Relaxed structures: HfSe3 on ZrSSe

In the stack, the two sheets are strained by up to about 3% to share a cell.

The stack (Hf12S10Se46Zr10), relaxed in r2SCAN+rVV10:
78
Lattice="6.5218 0 0 -0.2506 18.545 0 0 0 26.6648" pbc="T T F"
S 4.354 0.007 7.003
S 1.068 1.86 7.001
S 4.305 3.715 7.001
S 1.018 5.569 7.001
S 4.254 7.425 6.998
S 0.968 9.28 7
S 4.203 11.133 6.998
S 0.918 12.988 7.001
S 4.153 14.843 7.002
S 0.867 16.698 7.001
Zr 3.234 1.854 8.388
Zr 6.469 3.707 8.388
Zr 3.185 5.564 8.386
Zr 6.42 7.416 8.384
Zr 3.134 9.27 8.385
Zr 6.368 11.124 8.385
Zr 3.082 12.977 8.386
Zr 6.32 14.833 8.388
Zr 3.033 16.686 8.39
Zr 6.269 18.543 8.389
Se 5.406 1.852 10.015
Se 2.121 3.708 10.008
Se 5.357 5.563 10.004
Se 2.073 7.414 10.001
Se 5.303 9.27 10
Se 2.018 11.121 10
Se 5.253 12.975 10.003
Se 1.968 14.831 10.012
Se 5.205 16.683 10.013
Se 1.918 18.542 10.014
Se 3.529 1.35 13.505
Se 1.596 2.699 13.512
Se 5.661 4.438 13.511
Se 3.732 5.795 13.504
Se 1.27 7.528 13.517
Se 5.864 8.886 13.52
Se 3.404 10.623 13.505
Se 1.474 11.979 13.512
Se 5.54 13.716 13.52
Se 3.608 15.069 13.503
Se 1.145 16.803 13.503
Se 5.74 18.161 13.507
Hf 1.498 0.48 15.114
Hf 3.63 3.571 15.114
Hf 5.761 6.662 15.116
Hf 1.374 9.755 15.116
Hf 3.506 12.846 15.114
Hf 5.637 15.937 15.115
Se 5.826 2.027 16.098
Se 1.436 5.118 16.097
Se 3.568 8.209 16.097
Se 5.701 11.3 16.097
Se 1.311 14.391 16.097
Se 3.443 17.481 16.097
Se 2.564 2.027 17.075
Se 4.696 5.118 17.075
Se 0.307 8.209 17.075
Se 2.439 11.299 17.075
Se 4.57 14.39 17.075
Se 0.182 17.481 17.075
Hf 4.759 0.481 18.058
Hf 0.369 3.572 18.058
Hf 2.502 6.663 18.058
Hf 4.634 9.754 18.058
Hf 0.245 12.845 18.058
Hf 2.377 15.936 18.058
Se 0.268 1.349 19.663
Se 4.861 2.704 19.662
Se 2.401 4.44 19.663
Se 0.471 5.794 19.662
Se 4.533 7.531 19.663
Se 2.603 8.885 19.662
Se 0.143 10.622 19.663
Se 4.735 11.976 19.662
Se 2.275 13.712 19.663
Se 0.345 15.067 19.662
Se 4.407 16.803 19.663
Se 2.478 18.158 19.662
